Relaxed structures: amorphous SiO2/HfO2 with an oxide layer of 75% Yb and 25% La

Each slab has the added oxide between SiO2 below and HfO2 above. Learned potentials melted, quenched and relaxed it. DFT then relaxed only its middle, for up to 12 steps.

A slab (Hf24La2O108Si24Yb6), relaxed in r2SCAN:
164
Lattice="10.5 0 0 0 10.5 0 0 0 29" pbc="T T F"
O 5.556 5.339 5.16
O 2.915 6.08 5.187
O 3.831 10.454 5.199
O 4.749 7.971 5.28
O 6.627 9.704 5.303
O 1.243 9.675 5.434
O 7.293 3.114 5.712
Si 4.431 6.442 5.665
O 9.223 9.119 5.702
Si 5.069 9.499 5.739
O 1.045 4.351 5.821
O 0.517 7.113 5.819
Si 2.395 0.167 5.997
O 1.891 1.73 6.052
O 9.864 2.401 6.123
Si 1.555 5.878 6.076
Si 6.113 4.17 6.158
Si 0.204 8.68 6.21
Si 7.862 9.688 6.38
Si 0.844 2.901 6.557
O 4.822 3.277 6.631
Si 8.362 2.306 6.689
O 8.015 0.734 6.869
O 4.457 6.346 7.279
O 5.171 9.845 7.338
O 6.718 4.893 7.497
O 2.683 10.059 7.484
O 7.599 8.615 7.595
O 1.917 5.953 7.657
O 0.293 8.938 7.817
Si 4.509 2.993 8.21
O 8.348 3.036 8.16
O 0.941 3.118 8.17
Si 3.371 5.82 8.342
Si 4.021 10.445 8.32
O 3.85 1.557 8.409
Si 7.117 3.914 8.741
O 3.652 4.265 8.76
O 9.998 6.261 8.846
Si 10.479 7.842 8.996
O 5.882 2.974 9.108
Si 7.694 8.891 9.224
O 9.851 1.462 9.479
Si 0.44 2.649 9.625
O 3.295 6.619 9.748
O 7.762 10.434 9.721
O 9.174 8.41 9.756
O 4.152 9.849 9.78
O 7.824 4.807 9.898
Si 9.359 5.357 10.08
O 6.687 7.996 10.097
O 1.118 8.053 10.117
O 10.307 4.027 10.352
Si 8.93 0.722 10.589
O 1.571 2.161 10.59
Si 2.366 7.267 10.913
Si 4.118 9.721 11.419
O 9.438 6.101 11.495
O 8.229 1.746 11.611
O 9.895 10.34 11.585
O 3.169 8.42 11.685
Si 6.544 8.158 11.751
O 5.481 4.239 11.884
O 1.531 6.392 11.946
Yb 9.991 8.185 12.017
O 5.612 9.46 11.954
O 3.57 0.47 12.194
O 5.701 6.893 12.264
Yb 1.925 1.563 12.483
O 7.939 8.466 12.484
Yb 7.211 3.281 12.599
Yb 0.332 4.726 12.646
O 2.267 3.608 12.844
Si 5.368 5.456 12.912
O 9.033 4.038 13.565
O 3.949 5.524 13.721
La 8.938 0.336 13.858
O 10.355 8.86 13.948
O 6.537 5.123 14.002
O 0.567 1.617 14.141
O 6.859 1.83 14.125
Si 2.827 4.437 14.116
O 1.422 5.202 14.553
O 3.267 3.457 15.339
La 8.019 4.703 15.53
Si 6.238 1.557 15.628
O 4.883 0.671 15.786
Yb 0.599 8.734 15.89
O 9.977 0.166 16.018
Hf 0.963 1.599 16.098
O 6.034 3.083 16.245
O 9.818 6.673 16.248
O 2.116 10.397 16.158
O 7.512 0.746 16.314
O 10.401 3.595 16.412
Hf 1.046 5.47 16.566
O 2.099 7.271 16.609
Hf 4.159 3.499 17.173
Hf 3.712 0.131 17.394
O 2.423 2.116 17.639
O 2.677 4.929 17.59
O 5.077 5.301 17.656
Hf 8.82 0.329 17.803
O 4.566 8.761 17.836
O 10.048 8.84 17.901
O 10.451 1.602 17.951
Hf 3.582 6.816 18.02
O 4.819 1.708 18.112
O 8.117 4.959 18.098
Hf 9.609 3.567 18.341
O 0.097 5.353 18.341
Hf 9.224 6.875 18.273
O 8.053 2.158 18.647
O 7.358 7.372 18.801
O 7.331 10.175 18.929
O 2.291 10.307 19.001
O 2.345 7.408 19.334
Yb 6.351 5.346 19.36
Hf 5.974 8.731 19.424
Hf 1.258 1.501 19.516
Hf 6.25 1.618 19.503
Hf 0.969 8.743 19.559
O 5.451 3.438 19.907
O 4.974 6.97 19.867
O 10.387 0.065 19.977
O 0.077 3.185 19.971
O 10.103 7.281 19.988
O 5.08 10.483 20.022
O 1.083 1.717 21.601
O 6.333 1.717 21.599
O 1.084 5.217 21.603
O 6.334 5.219 21.601
O 1.087 8.712 21.605
O 6.334 8.715 21.601
O 3.806 1.725 21.795
O 9.055 1.716 21.793
O 3.805 5.228 21.797
O 9.056 5.22 21.797
O 3.806 8.722 21.796
O 9.058 8.717 21.796
Hf 4.921 3.476 22.083
Hf 10.171 3.468 22.083
Hf 4.923 6.974 22.085
Hf 10.175 6.969 22.088
Hf 4.921 10.473 22.082
Hf 10.172 10.468 22.084
Hf 2.336 1.723 23.185
Hf 7.583 1.716 23.183
Hf 2.335 5.224 23.189
Hf 7.586 5.218 23.186
Hf 2.338 8.721 23.19
Hf 7.587 8.717 23.186
O 1.04 3.474 23.559
O 3.482 3.475 23.609
O 6.29 3.472 23.557
O 8.731 3.466 23.607
O 1.044 6.968 23.564
O 3.487 6.976 23.616
O 6.294 6.969 23.559
O 8.736 6.969 23.614
O 1.04 10.473 23.558
O 3.482 10.475 23.607
O 6.288 10.471 23.557
O 8.731 10.467 23.608

A slab (Hf24La2O108Si24Yb6), relaxed in r2SCAN:
164
Lattice="10.5 0 0 0 10.5 0 0 0 29" pbc="T T F"
O 7.792 6.409 5.163
O 9.318 0.576 5.277
O 6.5 4.325 5.316
O 5.131 6.697 5.271
O 0.735 9.336 5.301
O 4.4 3.028 5.353
O 9.634 3.344 5.447
O 1.735 3.892 5.538
O 7.236 1.981 5.602
O 2.828 7.731 5.56
Si 6.416 5.857 5.738
O 10.344 5.91 5.654
Si 8.843 1.992 5.937
Si 5.953 2.95 5.918
O 9.013 8.357 5.917
Si 9.833 9.723 6.013
Si 0.259 4.372 6.058
Si 9.035 6.769 6.119
Si 2.049 9.017 6.158
Si 3.193 3.701 6.266
O 2.794 10.474 6.266
Si 3.943 6.858 6.374
O 3.531 5.275 6.747
O 3.059 2.506 7.389
O 6.294 5.914 7.367
O 9.304 1.963 7.506
O 5.747 2.725 7.507
Si 2.815 0.906 7.618
O 4.352 7.884 7.61
O 1.593 8.544 7.641
O 9.842 10.011 7.613
O 0.318 4.396 7.685
O 8.743 6.346 7.691
Si 10.226 0.905 8.34
O 1.346 0.961 8.309
O 3.918 0.04 8.504
Si 7.461 5.685 8.469
Si 2.807 7.911 8.59
O 7.516 4.09 8.786
O 1.998 6.471 8.82
Si 1.26 5.007 8.906
Si 6.322 3.001 8.985
O 2.496 4.013 9.251
O 6.812 1.719 9.741
La 5.811 10.116 9.827
O 5.169 3.826 9.953
O 7.284 6.184 9.976
O 3.213 8.536 10.029
O 0.257 5.016 10.209
Si 3.588 4.136 10.466
O 7.334 8.667 10.616
O 2.278 0.455 10.743
O 0.466 2.445 10.777
Si 10.168 3.833 11.233
O 3.443 5.529 11.183
Si 7.467 7.248 11.249
Si 2.368 9.406 11.217
O 0.967 8.691 11.305
Si 1.819 1.814 11.43
O 3.115 2.849 11.43
O 8.618 3.698 11.351
Yb 6.667 4.441 11.698
O 8.856 6.865 12.048
O 5.403 10.329 11.964
La 1.481 6.652 12.125
O 6.318 6.533 12.168
O 3.207 9.225 12.61
O 0.362 4.332 12.666
O 1.66 1.542 13.005
O 5.164 4.159 13.064
Si 4.642 9.821 13.279
Si 8.979 6.682 13.707
Yb 3.79 2.692 13.852
Yb 4.928 6.288 13.861
O 2.853 6.418 13.942
O 8.715 5.037 13.985
O 0.038 6.925 14.025
O 5.301 8.595 14.15
O 4.472 0.667 14.244
Si 10.088 4.173 14.177
O 9.966 2.547 14.278
Si 0.855 1.62 14.452
O 7.859 7.504 14.452
O 0.317 0.283 15.055
O 7.422 1.255 15.241
O 1.992 2.48 15.259
O 0.469 4.625 15.432
O 4.878 3.041 15.516
Yb 1.587 6.574 15.616
O 5.669 6.387 15.857
Hf 6.63 8.187 15.874
Hf 5.745 1.323 16.039
Yb 9.139 0.721 16.225
O 1.528 8.468 16.443
O 8.393 9.214 16.484
O 2.819 5.094 16.722
O 5.492 9.824 16.672
Hf 1.492 3.586 17.098
Yb 4.753 4.329 17.212
O 10.47 2.115 17.508
O 6.186 2.389 17.689
O 3.227 2.802 17.948
O 6.744 7.933 18.036
O 0.294 4.792 18.102
O 3.424 7.735 18.166
O 10.282 7.587 18.282
Hf 1.594 8.86 18.289
Hf 8.798 9.002 18.439
Hf 4.872 9.174 18.518
O 8.245 0.507 18.59
O 3.054 10.309 18.655
O 0.057 10.127 18.85
O 5.159 5.496 19.066
Hf 10.187 1.549 19.414
O 5.396 0.276 19.528
Hf 6.786 1.75 19.498
O 8.5 5.543 19.542
Hf 3.45 1.619 19.55
Hf 10.468 6.091 19.571
Hf 3.391 6.436 19.7
Hf 6.863 6.579 19.65
O 1.865 5.213 19.817
O 1.534 2.213 20.001
O 8.586 2.593 20.092
O 5.06 2.742 20.132
O 1.659 7.77 20.079
O 5.096 7.901 20.141
O 8.295 8.121 20.138
O 3.331 1.456 21.738
O 6.832 1.457 21.74
O 10.334 1.455 21.738
O 3.334 6.708 21.73
O 6.835 6.708 21.732
O 10.334 6.707 21.73
O 3.331 3.982 21.925
O 6.832 3.984 21.928
O 10.334 3.982 21.928
O 3.339 9.235 21.927
O 6.837 9.236 21.924
O 10.333 9.234 21.928
Hf 1.582 2.865 22.22
Hf 5.081 2.868 22.217
Hf 8.582 2.867 22.219
Hf 1.586 8.119 22.211
Hf 5.087 8.119 22.211
Hf 8.584 8.118 22.213
Hf 3.336 0.202 23.321
Hf 6.835 0.203 23.321
Hf 10.334 0.202 23.322
Hf 3.333 5.455 23.313
Hf 6.834 5.455 23.315
Hf 10.335 5.455 23.315
O 1.581 1.495 23.696
O 5.079 1.5 23.694
O 8.586 1.498 23.694
O 1.584 4.305 23.745
O 5.081 4.309 23.739
O 8.583 4.307 23.743
O 1.582 6.748 23.683
O 8.586 6.748 23.687
O 5.084 6.75 23.685
O 1.587 9.553 23.741
O 5.089 9.556 23.743
O 8.582 9.554 23.746

A slab (Hf24La2O108Si24Yb6), relaxed in r2SCAN:
164
Lattice="10.5 0 0 0 10.5 0 0 0 29" pbc="T T F"
O 3.676 7.601 5.101
O 3.082 10.198 5.235
O 5.307 5.463 5.316
O 2.122 2.226 5.397
O 2.661 4.949 5.391
O 0.123 4.007 5.593
O 5.762 9.239 5.608
Si 3.829 6.07 5.698
O 0.396 0.261 5.825
O 7.866 4.524 5.85
O 7.292 7.121 5.841
Si 4.127 9.036 5.78
O 8.358 9.813 5.905
Si 1.979 0.696 5.973
O 8.884 2.026 5.951
Si 1.704 3.715 5.954
Si 6.698 5.622 6.197
Si 9.169 3.607 6.275
Si 7.172 8.71 6.274
Si 9.377 0.523 6.403
O 3.804 6.419 7.281
O 4.008 9.13 7.396
O 2.336 0.606 7.568
O 1.901 3.538 7.557
O 6.119 5.39 7.749
O 9.402 3.874 7.86
O 7.287 8.563 7.907
O 9.405 0.626 8.03
O 8.967 6.445 8.144
Si 3.455 10.267 8.392
Si 4.685 5.792 8.472
Si 9.754 5.168 8.765
O 0.86 5.498 8.817
Si 8.414 7.812 8.818
O 4.608 0.813 8.915
Si 2.046 4.326 8.946
O 3.615 4.714 9.069
O 7.249 0.394 9.228
O 9.345 9.032 9.348
Si 8.815 0.083 9.399
O 2.657 9.64 9.685
O 5.116 6.644 9.78
Si 5.827 0.564 9.95
O 1.697 3.38 10.203
O 9.178 4.977 10.278
O 7.856 7.273 10.254
O 5.596 9.605 10.654
O 9.292 0.803 10.77
O 5.821 1.746 10.995
Si 8.275 6 11.166
Si 2.368 10.01 11.243
Si 5.431 6.196 11.316
O 2.492 1.128 11.393
Si 1.806 2.583 11.601
O 6.829 5.38 11.557
O 4.299 5.144 11.738
O 0.955 9.521 11.896
Si 5.066 9.091 12.079
O 3.455 9.219 12.142
Si 9.49 1.47 12.232
O 0.316 2.38 12.197
O 5.463 7.526 12.262
O 9.102 6.441 12.475
O 2.609 3.421 12.719
O 8.272 2.254 12.921
Yb 6.237 1.791 12.95
Si 3.843 4.416 13.103
O 5.634 10.043 13.268
O 9.705 0.287 13.379
Si 0.439 9.677 13.449
O 5.035 3.44 13.695
Si 9.463 6.879 13.989
O 10.19 8.329 13.965
O 3.431 5.587 14.117
O 1.531 10.265 14.45
O 0.015 5.849 14.707
O 8.118 6.697 14.942
O 6.527 1.27 15.093
Yb 5.251 10.079 15.405
O 3.855 1.124 15.746
La 8.755 1.305 15.693
Yb 5.167 2.846 15.79
La 2.204 6.039 15.855
Yb 9.015 4.957 16.065
Yb 1.8 1.014 16.158
O 7.265 3.644 16.325
O 7.076 9.156 16.283
O 10.335 3.111 16.377
O 3.526 4.081 16.368
Yb 6.456 7.134 16.44
O 4.407 8.226 16.431
O 10.434 10.377 16.774
O 10.216 5.697 17.642
O 7.756 5.916 17.623
O 1.921 7.852 17.863
O 8.282 0.881 17.988
O 2.017 2.484 17.966
O 5.341 2.697 17.996
O 5.241 5.32 18.032
O 2.25 10.363 17.99
O 5.346 10.451 18
O 2.043 5.106 18.178
Hf 3.803 9.008 18.246
Hf 7.307 9.589 18.232
Hf 0.384 3.768 18.282
Hf 6.941 4.039 18.306
Hf 0.337 9.142 18.297
Hf 3.637 3.853 18.377
O 8.868 8.326 18.427
O 6.042 7.967 18.594
O 8.867 3.583 18.658
Hf 9.14 6.355 19.26
Hf 1.985 1.177 19.607
Hf 5.345 1.283 19.603
Hf 1.882 6.529 19.605
Hf 8.736 1.75 19.727
O 0.231 2.317 19.735
Hf 5.339 6.453 19.691
O 3.658 7.633 19.692
O 0.227 7.59 19.777
O 3.651 2.39 19.874
O 6.935 2.619 19.911
O 0.346 10.298 19.936
O 7.184 5.438 20.017
O 0.218 5.091 20.057
O 3.722 5.128 20.094
O 3.736 10.344 20.057
O 7.147 10.488 20.09
O 1.943 1.068 21.706
O 5.443 1.071 21.7
O 8.934 1.07 21.702
O 1.945 6.319 21.71
O 5.448 6.322 21.712
O 8.937 6.32 21.714
O 1.948 3.79 21.899
O 5.444 3.793 21.904
O 8.943 3.794 21.902
O 1.946 9.04 21.901
O 5.449 9.04 21.904
O 8.945 9.04 21.901
Hf 0.196 4.907 22.191
Hf 3.696 4.907 22.192
Hf 7.194 4.91 22.195
Hf 0.195 10.155 22.187
Hf 3.698 10.154 22.185
Hf 7.196 10.156 22.186
Hf 1.946 2.318 23.289
Hf 5.444 2.316 23.288
Hf 8.942 2.319 23.288
Hf 1.947 7.57 23.293
Hf 5.448 7.569 23.298
Hf 8.945 7.571 23.297
O 0.188 1.023 23.658
O 3.698 1.02 23.658
O 7.191 1.023 23.66
O 0.197 3.463 23.711
O 3.693 3.462 23.718
O 7.194 3.465 23.718
O 0.197 6.273 23.665
O 3.696 6.272 23.667
O 7.193 6.273 23.676
O 0.196 8.716 23.716
O 3.697 8.715 23.716
O 7.199 8.718 23.72

A slab (Hf24La2O108Si24Yb6), relaxed in r2SCAN:
164
Lattice="10.5 0 0 0 10.5 0 0 0 29" pbc="T T F"
O 2.317 4.683 5.116
O 4.77 3.497 5.309
O 10.159 4.002 5.278
O 4.715 6.122 5.386
O 7.372 3.883 5.668
Si 3.841 4.795 5.708
O 1.594 2.268 5.889
Si 1.159 3.825 5.904
O 6.919 7.622 5.92
O 6.469 1.469 6.141
Si 6.066 3.047 6.192
Si 8.874 3.632 6.23
O 2.811 0.039 6.262
O 8.157 9.908 6.263
Si 5.41 7.195 6.396
O 8.982 2.022 6.523
O 4.389 8.449 6.464
O 9.612 7.793 6.676
Si 7.846 0.887 6.819
Si 8.081 8.376 6.804
Si 2.26 1.358 7.038
Si 3.17 9.232 7.155
O 3.602 4.779 7.307
O 1.856 8.238 7.322
O 1.033 4.197 7.491
O 8.996 4.578 7.552
O 5.712 3.369 7.764
Si 0.318 7.854 7.797
O 3.384 2.216 7.851
O 5.585 6.609 7.911
O 1.217 0.791 8.141
Si 4.162 3.597 8.25
O 7.768 0.681 8.404
Si 10.361 4.846 8.405
O 7.567 8.204 8.363
O 3.718 9.927 8.531
O 0.245 6.421 8.571
O 10.392 9.069 8.774
Si 6.7 6.954 9.054
O 7.558 5.602 9.249
O 5.464 1.272 9.377
Si 0.762 10.332 9.444
Si 7.053 1.351 9.652
Si 4.204 0.335 9.781
O 7.553 2.87 9.761
O 3.852 3.868 9.806
O 9.828 4.286 9.819
Si 8.189 4.335 10.006
O 3.166 1.372 10.445
O 1.8 9.533 10.402
O 10.495 0.903 10.453
O 6.077 7.234 10.532
O 7.309 0.392 10.942
Si 3.071 2.933 10.912
O 1.453 3.151 11.002
O 4.785 9.966 11.065
Si 0.449 1.975 11.622
O 7.909 4.631 11.553
Si 6.204 10.169 11.868
Si 5.757 7.335 12.16
O 9.601 2.674 12.255
O 3.737 3.23 12.346
O 4.16 7.559 12.372
La 2.326 8.768 12.444
O 6.607 8.743 12.529
O 1.317 1.343 12.845
Si 8.62 3.874 12.778
O 6.085 0.679 13.142
O 6.202 6.179 13.2
O 9.48 5.019 13.533
O 0.962 6.914 13.454
O 7.39 3.383 13.721
Yb 5.059 4.386 13.706
Yb 2.476 2.575 14.174
Si 10.214 6.28 14.24
O 3.79 0.122 14.323
Si 5.159 1.003 14.411
O 3.07 4.663 14.505
O 4.608 2.485 14.634
O 9.058 7.341 14.756
O 2.291 8.429 15.06
Yb 2.384 6.361 15.489
La 7.891 9.603 15.475
O 0.408 5.534 15.557
O 6.164 0.825 15.68
Yb 7.524 2.78 15.718
O 5.877 4.662 15.739
Yb 7.414 6.164 15.703
O 1.561 1.222 15.785
O 9.096 1.332 15.94
O 6.316 8.044 15.911
Hf 2.664 10.064 15.911
O 8.687 4.356 16.438
Hf 0.042 1.123 17.285
O 3.944 6.391 17.271
O 4.043 9.866 17.335
O 9.335 9.711 17.442
O 3.856 2.957 17.52
Hf 10.332 4.883 17.485
O 9.142 6.705 17.545
O 1.347 9.783 17.545
O 0.773 3.048 17.615
O 1.288 6.576 17.604
O 6.547 2.931 17.665
Hf 5.137 4.592 17.736
O 6.505 6.296 17.725
O 6.649 9.848 17.747
Hf 5.384 8.108 17.79
Yb 5.257 1.178 17.875
Hf 10.457 8.168 18.117
O 9.007 1.395 18.78
Hf 2.441 2.95 19.035
O 9.019 4.636 19.115
Hf 2.671 6.401 19.115
Hf 7.827 3.001 19.229
Hf 7.872 6.426 19.192
O 3.775 8.175 19.186
Hf 2.66 9.964 19.19
Hf 7.998 10.053 19.152
O 3.701 1.151 19.336
O 3.749 4.711 19.272
O 1.213 1.14 19.452
O 1.248 4.75 19.514
O 9.033 8.243 19.533
O 6.601 1.175 19.646
O 6.468 4.652 19.596
O 6.483 8.084 19.552
O 1.255 8.214 19.637
O 2.38 2.934 21.23
O 7.631 2.931 21.234
O 2.376 6.441 21.228
O 7.628 6.43 21.233
O 2.382 9.932 21.226
O 7.633 9.925 21.234
O 5.107 2.933 21.428
O 10.355 2.934 21.422
O 5.103 6.433 21.425
O 10.351 6.435 21.422
O 5.108 9.932 21.427
O 10.356 9.933 21.421
Hf 0.973 1.183 21.711
Hf 6.223 1.181 21.72
Hf 0.969 4.686 21.713
Hf 6.219 4.684 21.718
Hf 0.972 8.184 21.71
Hf 6.221 8.182 21.718
Hf 3.635 2.932 22.814
Hf 8.887 2.931 22.815
Hf 3.632 6.434 22.813
Hf 8.885 6.432 22.814
Hf 3.635 9.931 22.812
Hf 8.89 9.929 22.814
O 2.344 1.185 23.183
O 4.784 1.181 23.24
O 7.596 1.184 23.189
O 10.036 1.181 23.235
O 2.34 4.688 23.184
O 4.781 4.683 23.241
O 7.594 4.684 23.188
O 10.034 4.683 23.237
O 2.343 8.188 23.184
O 4.783 8.18 23.24
O 7.594 8.181 23.19
O 10.036 8.183 23.237

A slab (Hf24La2O108Si24Yb6), relaxed in r2SCAN:
164
Lattice="10.5 0 0 0 10.5 0 0 0 29" pbc="T T F"
O 1.498 8.148 5.129
O 9.318 9.075 5.231
O 4.139 8.991 5.259
O 3.448 6.298 5.549
O 6.758 9.815 5.498
Si 2.994 7.885 5.732
Si 0.307 8.926 5.92
O 0.81 10.486 6.023
Si 5.265 9.789 6.185
Si 8.231 9.89 6.157
O 5.073 0.924 6.359
O 8.931 0.849 6.548
O 4.364 3.748 6.59
O 0.397 2.699 6.801
Si 3.603 5.219 6.81
Si 0.012 1.104 6.912
Si 4.455 2.186 7.196
O 2.082 4.79 7.24
O 2.825 8.132 7.34
O 10.45 8.149 7.338
O 2.952 1.601 7.395
O 5.263 8.869 7.562
O 8.076 9.159 7.59
Si 1.056 3.74 7.91
O 4.382 6.175 7.917
O 8.307 6.559 8.009
Si 4.171 7.804 8.198
Si 9.045 8.014 8.168
O 0.596 0.721 8.41
O 5.297 2.321 8.595
Si 2.056 1.378 8.728
O 6.665 4.502 8.71
O 10.365 4.466 8.716
O 1.785 2.947 9.125
Si 7.605 5.712 9.248
Si 5.941 3.368 9.669
O 4.144 8.126 9.736
O 9.286 8.204 9.751
O 8.604 0.185 9.997
O 2.83 0.752 9.975
Si 9.938 4.14 10.243
O 7.048 2.386 10.313
O 8.611 5.031 10.329
O 6.745 6.67 10.261
O 9.636 2.554 10.401
Si 8.367 1.613 10.711
Si 8.773 9.309 10.813
O 5.072 3.937 10.932
O 1.907 8.911 10.929
Si 3.47 8.475 11.113
O 0.452 4.501 11.467
O 7.374 8.872 11.518
Si 7.115 7.262 11.743
O 3.389 7.04 11.93
O 9.91 9.293 11.981
O 4.285 9.51 12.046
La 3.295 1.172 12.09
Si 0.977 9.111 12.248
O 8.216 1.17 12.252
O 8.378 6.671 12.503
O 5.845 7.063 12.743
Yb 4.872 5.085 12.789
O 1.083 7.547 12.928
Si 0.518 3.894 12.985
O 1.869 2.997 13.191
O 1.603 10.249 13.162
O 9.723 2.988 13.271
Si 2.587 7.015 13.36
Si 8.529 1.962 13.617
O 7.198 2.823 13.944
O 3.095 5.605 13.899
Yb 9.71 7.042 13.994
Yb 5.202 8.757 14.032
O 4.6 3.162 14.087
O 0.372 5.116 14.068
O 3.075 8.14 14.446
O 3.66 0.607 14.674
O 8.935 0.915 14.736
Si 6.043 3.381 14.915
O 6.101 4.994 14.968
Hf 2.767 2.526 15.086
O 6.386 10.181 15.136
O 0.068 8.662 15.199
Yb 1.947 9.806 15.523
O 1.201 1.315 15.595
O 5.389 7.506 15.675
O 9.116 6.103 15.822
O 8.058 8.306 16.028
O 2.086 4.156 16.087
Hf 0.188 4.846 16.199
O 6.059 2.625 16.345
Hf 9.914 1.155 16.424
O 9.444 3.135 16.392
Si 7.289 9.673 16.394
Yb 4.879 0.652 16.524
La 3.466 6.44 16.474
Yb 7.01 6.409 16.526
O 0.958 6.642 16.75
O 3.434 2.211 16.878
Hf 9.98 7.962 17.026
O 8.366 0.103 17.207
O 3.382 9.934 17.39
O 0.417 9.739 17.559
O 6.256 9.718 17.654
O 4.168 4.415 17.944
O 7.493 4.546 17.881
O 0.494 4.187 18.125
Hf 5.87 3.229 18.349
Hf 2.322 3.285 18.296
O 8.667 7.08 18.382
O 10.199 1.66 18.451
Hf 9.127 3.355 18.492
O 5.899 6.526 18.568
O 3.16 7.017 18.559
O 5.095 1.431 18.71
O 7.551 2.115 19
O 2.221 1.463 19.212
Hf 7.278 0.137 19.318
Hf 3.767 10.453 19.336
Hf 0.527 0.131 19.469
Hf 7.54 5.917 19.542
Hf 4.106 5.737 19.564
O 2.588 4.347 19.933
O 9.105 9.915 19.898
O 5.817 4.405 20.014
O 8.982 4.526 20.03
O 2.113 9.523 20.007
O 5.613 9.725 20.047
O 0.43 0.444 21.629
O 3.915 0.437 21.623
O 7.435 0.439 21.628
O 0.432 5.693 21.623
O 3.932 5.689 21.627
O 7.413 5.692 21.628
O 0.426 3.17 21.826
O 3.924 3.16 21.81
O 7.42 3.166 21.816
O 0.43 8.416 21.816
O 3.928 8.412 21.818
O 7.432 8.416 21.826
Hf 2.178 4.284 22.107
Hf 5.67 4.286 22.111
Hf 9.173 4.281 22.109
Hf 2.179 9.534 22.109
Hf 5.678 9.527 22.107
Hf 9.182 9.535 22.115
Hf 0.426 1.698 23.212
Hf 3.922 1.697 23.204
Hf 7.423 1.7 23.207
Hf 0.43 6.95 23.206
Hf 3.928 6.946 23.211
Hf 7.427 6.945 23.212
O 2.174 0.406 23.584
O 5.673 0.406 23.571
O 9.18 0.407 23.586
O 2.18 2.848 23.635
O 5.67 2.846 23.635
O 9.169 2.847 23.634
O 2.18 5.656 23.578
O 5.673 5.654 23.589
O 9.175 5.656 23.575
O 2.178 8.098 23.637
O 5.677 8.096 23.638
O 9.182 8.096 23.638

A slab (Hf24La2O108Si24Yb6), relaxed in r2SCAN:
164
Lattice="10.5 0 0 0 10.5 0 0 0 29" pbc="T T F"
O 9.98 6.447 5.1
O 8.835 9.25 5.12
O 1.002 4.284 5.446
O 8.344 1.584 5.527
Si 9.176 7.733 5.738
O 8.813 4.104 5.841
O 4.013 0.08 5.901
O 3.7 4.014 5.863
Si 10.143 5.045 5.94
O 7.734 7.048 5.93
O 5.351 8.254 5.894
Si 8.335 0.041 6.049
O 2.123 1.965 5.967
O 6.27 3.27 6.112
Si 2.203 3.553 6.272
O 1.362 9.98 6.325
Si 7.845 2.907 6.362
O 6.756 10.362 6.389
O 5.545 5.747 6.482
Si 5.262 9.753 6.518
Si 2.582 0.539 6.554
Si 6.294 7.138 6.611
Si 5.084 4.227 6.68
O 10.095 8.07 7.035
O 9.394 0.018 7.304
Si 0.196 9.522 7.39
O 10.331 5.324 7.542
O 1.98 3.914 7.86
O 7.871 2.614 7.978
O 4.989 9.603 8.105
O 2.798 0.661 8.153
O 4.756 4.007 8.249
O 6.611 7.559 8.159
Si 0.583 4.335 8.589
O 10.26 2.956 8.762
O 0.914 9.46 8.839
Si 5.662 8.466 9.128
Si 8.857 2.381 9.278
Si 2.199 10.323 9.383
O 9.223 0.875 9.816
Si 4.468 3.994 9.809
O 3.136 9.154 9.86
O 0.714 4.995 10.042
O 4.697 7.41 9.976
O 4.181 2.46 10.105
O 6.624 9.069 10.294
O 5.774 4.594 10.545
O 3.251 4.804 10.501
O 8.319 3.186 10.585
O 2.228 0.809 10.675
O 7.404 6.688 10.819
O 2.064 7.039 10.932
Si 3.418 7.959 10.872
O 9.135 8.869 10.942
Si 1.872 5.413 11.09
Si 9.187 0.005 11.184
Si 3.64 1.457 11.244
Si 7.668 8.223 11.246
O 4.955 0.47 11.335
Si 6.337 5.721 11.567
O 7.755 0.371 11.828
Si 7.896 3.337 12.149
Si 6.258 0.797 12.248
O 10.344 0.22 12.293
O 6.509 2.422 12.328
O 3.5 8.518 12.384
O 5.176 6.297 12.519
O 3.369 2.191 12.626
O 7.302 4.807 12.56
O 1.563 5.044 12.618
O 7.359 8.243 12.857
O 9.182 3.165 13.138
La 0.914 8.509 13.22
O 9.751 6.782 13.394
La 4.58 3.806 13.497
O 5.951 0.034 13.621
Yb 5.245 8.405 13.615
Yb 10.245 1.445 14.137
Yb 10.466 4.853 14.063
Hf 8.294 7.368 14.632
O 0.894 3.071 14.816
O 6.052 2.683 14.917
O 9.638 8.884 14.884
O 6.292 7 14.989
O 1.243 0.218 15.125
O 1.904 7.931 15.099
O 8.645 0.82 15.407
Yb 6.306 0.592 15.644
O 4.892 9.204 15.595
O 3.781 3.767 15.666
O 8.886 5.746 15.733
Si 9.01 9.859 16.048
O 1.318 5.296 16.053
O 7.541 9.162 16.187
Hf 2.016 3.459 16.411
Yb 5.853 3.754 16.667
Hf 5.499 7.68 16.71
Hf 1.577 7.08 16.752
Hf 1.428 0.352 17.021
O 5 5.675 17.114
O 10.063 9.971 17.297
O 3.081 1.553 17.354
O 0.538 2.126 17.386
O 6.352 1.795 17.457
O 10.311 7.252 17.619
O 3.44 7.358 17.568
O 7.204 7.117 17.704
Hf 8.79 5.767 17.847
O 7.494 4.178 18.075
O 2.523 4.002 18.439
O 5.276 8.971 18.542
O 1.867 9.391 18.514
O 10.143 4.554 18.684
Hf 3.929 5.505 18.771
O 5.031 3.803 19.031
Hf 3.544 2.314 19.157
Hf 6.887 2.573 19.171
Hf 0.016 2.78 19.233
Yb 10.194 8.646 19.212
Hf 3.454 8.444 19.312
Hf 7.037 8.229 19.364
O 8.362 9.564 19.357
O 8.768 1.922 19.662
O 2.263 6.773 19.65
O 8.693 6.882 19.738
O 5.229 1.409 19.829
O 1.72 1.643 19.799
O 5.104 6.787 19.812
O 0.001 2.815 21.385
O 3.5 2.814 21.389
O 7.004 2.818 21.391
O 0.006 8.064 21.398
O 3.515 8.068 21.396
O 7.01 8.069 21.401
O 0.006 0.29 21.58
O 3.506 0.291 21.586
O 7.006 0.295 21.592
O 0.006 5.543 21.584
O 3.506 5.544 21.584
O 7.006 5.545 21.591
Hf 1.755 1.409 21.87
Hf 5.255 1.41 21.877
Hf 8.757 1.41 21.874
Hf 1.757 6.66 21.879
Hf 5.258 6.661 21.883
Hf 8.758 6.663 21.884
Hf 0.004 4.073 22.968
Hf 3.502 4.074 22.97
Hf 7.005 4.075 22.975
Hf 0.008 9.328 22.976
Hf 3.507 9.326 22.978
Hf 7.008 9.327 22.982
O 1.753 2.784 23.339
O 5.253 2.784 23.344
O 8.755 2.786 23.343
O 1.76 8.035 23.348
O 1.755 5.224 23.399
O 5.252 5.223 23.406
O 8.757 5.225 23.404
O 5.258 8.037 23.352
O 8.758 8.036 23.356
O 1.754 10.477 23.401
O 5.254 10.477 23.406
O 8.761 10.478 23.403
